Relaxed structures from a DFT study of TiCl4 adsorbed on 4H-SiC(000-1), with one H on each top C atom

They can include metastable forms and reference structures, such as a clean host or a free molecule. Learned potentials proposed many of the starting structures, and made any amorphous part.

A slab (C48Cl4H24Si48Ti), relaxed in r2SCAN+rVV10 with the first 36 atoms held:
125
Lattice="10.6518 0 0 -5.3259 9.2248 0 0 0 32" pbc="T T F"
H 0 0 5
H 5.326 0 5
H 2.663 1.537 5
H 7.989 1.537 5
H 0 3.075 5
H 5.326 3.075 5
H -2.663 4.612 5
H 2.663 4.612 5
H 0 6.15 5
H 5.326 6.15 5
H -2.663 7.687 5
H 2.663 7.687 5
Si 0 0 6.491
Si 5.326 0 6.491
Si 2.663 1.537 6.491
Si 7.989 1.537 6.491
Si 0 3.075 6.491
Si 5.326 3.075 6.491
Si -2.663 4.612 6.491
Si 2.663 4.612 6.491
Si 0 6.15 6.491
Si 5.326 6.15 6.491
Si -2.663 7.687 6.491
Si 2.663 7.687 6.491
C 3.551 0 7.114
C 8.877 0 7.114
C 0.888 1.537 7.114
C 6.213 1.537 7.114
C -1.775 3.075 7.114
C 3.551 3.075 7.114
C 0.888 4.612 7.114
C 6.213 4.612 7.114
C -1.775 6.15 7.114
C 3.551 6.15 7.114
C -4.438 7.687 7.114
C 0.888 7.687 7.114
Si 3.551 0 9.005
Si 8.877 0 9.006
Si 0.888 1.537 9.005
Si 6.214 1.537 9.005
Si -1.775 3.075 9.005
Si 3.551 3.075 9.005
Si 0.888 4.612 9.005
Si 6.214 4.612 9.005
Si -1.775 6.15 9.005
Si 3.551 6.15 9.005
Si -4.438 7.687 9.005
Si 0.888 7.687 9.005
C 0 0 9.64
C 5.326 0 9.64
C 2.663 1.537 9.639
C 7.989 1.537 9.64
C 0 3.075 9.64
C 5.326 3.075 9.639
C -2.663 4.612 9.639
C 2.663 4.612 9.639
C 0 6.15 9.639
C 5.326 6.15 9.64
C -2.663 7.687 9.639
C 2.663 7.687 9.64
Si 0 0 11.525
Si 5.326 0 11.524
Si 2.663 1.537 11.523
Si 7.989 1.537 11.525
Si 0 3.075 11.524
Si 5.326 3.075 11.523
Si -2.663 4.612 11.523
Si 2.663 4.612 11.523
Si 0 6.15 11.523
Si 5.326 6.15 11.524
Si -2.663 7.687 11.523
Si 2.663 7.687 11.525
C 1.776 0 12.153
C 7.101 0 12.155
C -0.887 1.537 12.155
C 4.438 1.538 12.153
C 1.776 3.075 12.153
C 7.101 3.075 12.153
C -0.888 4.613 12.153
C 4.438 4.612 12.153
C -3.55 6.15 12.153
C 1.775 6.149 12.153
C -0.888 7.687 12.153
C 4.438 7.687 12.155
Si 1.775 0 14.045
Si 7.101 0 14.048
Si -0.887 1.538 14.048
Si 4.438 1.537 14.045
Si 1.776 3.075 14.045
Si 7.102 3.075 14.045
Si -0.887 4.613 14.045
Si 4.439 4.612 14.045
Si -3.55 6.149 14.045
Si 1.776 6.15 14.045
Si -0.888 7.687 14.045
Si 4.439 7.687 14.048
C 0.001 0 14.641
C 5.324 0 14.639
C 2.663 1.537 14.641
C 7.989 1.538 14.641
C 0.001 3.076 14.638
C 5.326 3.074 14.641
C -2.662 4.612 14.641
C 2.664 4.612 14.641
C 5.327 6.148 14.639
C 0 6.15 14.641
C -2.663 7.687 14.641
C 2.663 7.686 14.641
H 0.009 0 15.741
H 5.321 0 15.739
H 2.661 1.537 15.742
H 7.985 1.545 15.741
H 0.003 3.08 15.738
H 5.327 3.073 15.742
H -2.662 4.61 15.742
H 2.664 4.614 15.742
H 5.329 6.145 15.739
H 0.001 6.151 15.742
H -2.665 7.687 15.742
H 2.659 7.68 15.742
Cl 6.84 0.04 18.207
Cl -0.722 1.805 18.212
Cl 4.589 7.471 18.206
Ti 8.895 0.029 18.943
Cl 8.894 0.026 21.118

A slab (C48Cl4H24Si48Ti), relaxed in r2SCAN+rVV10 with the first 36 atoms held:
125
Lattice="10.6518 0 0 -5.3259 9.2248 0 0 0 32" pbc="T T F"
H 0 0 5
H 5.326 0 5
H 2.663 1.537 5
H 7.989 1.537 5
H 0 3.075 5
H 5.326 3.075 5
H -2.663 4.612 5
H 2.663 4.612 5
H 0 6.15 5
H 5.326 6.15 5
H -2.663 7.687 5
H 2.663 7.687 5
Si 0 0 6.491
Si 5.326 0 6.491
Si 2.663 1.537 6.491
Si 7.989 1.537 6.491
Si 0 3.075 6.491
Si 5.326 3.075 6.491
Si -2.663 4.612 6.491
Si 2.663 4.612 6.491
Si 0 6.15 6.491
Si 5.326 6.15 6.491
Si -2.663 7.687 6.491
Si 2.663 7.687 6.491
C 3.551 0 7.114
C 8.877 0 7.114
C 0.888 1.537 7.114
C 6.213 1.537 7.114
C -1.775 3.075 7.114
C 3.551 3.075 7.114
C 0.888 4.612 7.114
C 6.213 4.612 7.114
C -1.775 6.15 7.114
C 3.551 6.15 7.114
C -4.438 7.687 7.114
C 0.888 7.687 7.114
Si 3.551 0 9.005
Si 8.877 0 9.005
Si 0.888 1.537 9.005
Si 6.214 1.537 9.005
Si -1.775 3.075 9.005
Si 3.551 3.075 9.005
Si 0.888 4.612 9.005
Si 6.214 4.612 9.005
Si -1.775 6.15 9.005
Si 3.551 6.15 9.005
Si -4.438 7.687 9.005
Si 0.888 7.687 9.005
C 0 0 9.64
C 5.326 0 9.639
C 2.663 1.537 9.64
C 7.989 1.537 9.639
C 0 3.075 9.639
C 5.326 3.075 9.639
C -2.663 4.612 9.639
C 2.663 4.612 9.639
C 0 6.15 9.639
C 5.326 6.149 9.639
C -2.663 7.687 9.64
C 2.663 7.687 9.639
Si 0.001 0 11.524
Si 5.327 0 11.524
Si 2.663 1.537 11.524
Si 7.99 1.537 11.524
Si 0 3.075 11.524
Si 5.326 3.074 11.524
Si -2.663 4.612 11.524
Si 2.663 4.612 11.524
Si 0 6.15 11.524
Si 5.326 6.149 11.524
Si -2.663 7.687 11.524
Si 2.664 7.687 11.524
C 1.776 0 12.155
C 7.102 0 12.153
C -0.887 1.537 12.153
C 4.439 1.537 12.153
C 1.776 3.075 12.153
C 7.102 3.075 12.154
C -0.888 4.613 12.153
C 4.438 4.612 12.153
C -3.55 6.149 12.153
C 1.776 6.15 12.154
C -0.887 7.687 12.153
C 4.439 7.687 12.153
Si 1.776 0 14.048
Si 7.103 0 14.045
Si -0.887 1.538 14.046
Si 4.439 1.537 14.046
Si 1.775 3.075 14.046
Si 7.102 3.075 14.047
Si -0.888 4.613 14.045
Si 4.438 4.611 14.045
Si -3.551 6.149 14.046
Si 1.776 6.149 14.047
Si -0.887 7.687 14.046
Si 4.439 7.687 14.046
C -0.001 0 14.64
C 5.328 0 14.637
C 2.664 1.538 14.64
C 7.99 1.537 14.642
C 0 3.076 14.638
C 5.326 3.074 14.642
C -2.663 4.612 14.642
C 2.663 4.612 14.642
C 0 6.15 14.642
C 5.325 6.148 14.637
C -2.662 7.686 14.64
C 2.664 7.687 14.642
H 5.33 0 15.738
H 10.644 0 15.741
H 2.668 1.544 15.741
H 7.991 1.536 15.743
H -0.001 3.077 15.738
H 5.324 3.074 15.743
H -2.663 4.615 15.743
H 2.664 4.609 15.743
H 5.325 6.147 15.738
H -0.002 6.151 15.743
H -2.659 7.68 15.741
H 2.665 7.689 15.743
Cl 0.789 1.769 18.212
Cl 6.074 7.437 18.213
Cl -1.477 9.178 18.217
Ti -3.532 9.204 18.951
Cl -3.534 9.202 21.127

A slab (C48Cl4H24Si48Ti), relaxed in r2SCAN+rVV10 with the first 36 atoms held:
125
Lattice="10.6518 0 0 -5.3259 9.2248 0 0 0 32" pbc="T T F"
H 0 0 5
H 5.326 0 5
H 2.663 1.537 5
H 7.989 1.537 5
H 0 3.075 5
H 5.326 3.075 5
H -2.663 4.612 5
H 2.663 4.612 5
H 0 6.15 5
H 5.326 6.15 5
H -2.663 7.687 5
H 2.663 7.687 5
Si 0 0 6.491
Si 5.326 0 6.491
Si 2.663 1.537 6.491
Si 7.989 1.537 6.491
Si 0 3.075 6.491
Si 5.326 3.075 6.491
Si -2.663 4.612 6.491
Si 2.663 4.612 6.491
Si 0 6.15 6.491
Si 5.326 6.15 6.491
Si -2.663 7.687 6.491
Si 2.663 7.687 6.491
C 3.551 0 7.114
C 8.877 0 7.114
C 0.888 1.537 7.114
C 6.213 1.537 7.114
C -1.775 3.075 7.114
C 3.551 3.075 7.114
C 0.888 4.612 7.114
C 6.213 4.612 7.114
C -1.775 6.15 7.114
C 3.551 6.15 7.114
C -4.438 7.687 7.114
C 0.888 7.687 7.114
Si 3.551 0 9.005
Si 8.877 0 9.005
Si 0.888 1.537 9.005
Si 6.214 1.537 9.005
Si -1.775 3.075 9.005
Si 3.551 3.075 9.005
Si 0.888 4.612 9.005
Si 6.214 4.612 9.005
Si -1.775 6.15 9.005
Si 3.551 6.15 9.005
Si -4.438 7.687 9.005
Si 0.888 7.687 9.005
C 0 0 9.64
C 5.326 0 9.64
C 2.663 1.537 9.64
C 7.989 1.537 9.639
C 0 3.075 9.64
C 5.326 3.075 9.64
C -2.663 4.612 9.639
C 2.663 4.612 9.64
C 0 6.15 9.64
C 5.326 6.15 9.64
C -2.663 7.687 9.64
C 2.663 7.687 9.64
Si 0 0 11.524
Si 5.326 -0.001 11.524
Si 2.663 1.537 11.524
Si 7.989 1.537 11.524
Si 0 3.075 11.524
Si 5.326 3.075 11.524
Si -2.663 4.612 11.523
Si 2.663 4.612 11.524
Si 0 6.15 11.524
Si 5.326 6.15 11.524
Si -2.663 7.687 11.524
Si 2.663 7.687 11.524
C 1.775 0 12.153
C 7.101 -0.001 12.153
C -0.888 1.537 12.154
C 4.438 1.537 12.153
C 1.776 3.075 12.154
C 7.101 3.075 12.152
C -0.888 4.612 12.153
C 4.438 4.612 12.154
C -3.551 6.15 12.153
C 1.776 6.149 12.154
C -0.888 7.687 12.154
C 4.438 7.688 12.153
Si 1.775 0 14.046
Si 7.101 -0.001 14.045
Si -0.888 1.538 14.047
Si 4.438 1.537 14.046
Si 1.776 3.075 14.046
Si 7.1 3.073 14.045
Si -0.887 4.612 14.045
Si 4.439 4.612 14.047
Si 1.775 6.149 14.046
Si -3.551 6.151 14.045
Si -0.888 7.686 14.047
Si 4.438 7.688 14.046
C 0 0 14.642
C 5.326 -0.001 14.642
C 2.663 1.537 14.641
C 7.988 1.536 14.639
C 0.001 3.075 14.64
C 5.326 3.073 14.639
C -2.663 4.612 14.636
C 2.663 4.612 14.642
C 0.001 6.149 14.64
C 5.326 6.151 14.64
C -2.664 7.688 14.64
C 2.663 7.687 14.641
H 0 0 15.743
H 5.326 0 15.743
H 2.663 1.537 15.742
H 7.985 1.536 15.74
H 0.001 3.077 15.741
H 5.327 3.071 15.74
H -2.663 4.612 15.736
H 2.663 4.612 15.743
H 0.001 6.147 15.741
H 5.327 6.153 15.74
H -2.667 7.688 15.74
H 2.663 7.687 15.742
Cl 8.966 2.815 18.209
Cl 5.879 4.599 18.202
Cl -1.685 6.381 18.214
Ti 7.935 4.597 18.934
Cl 7.924 4.593 21.108
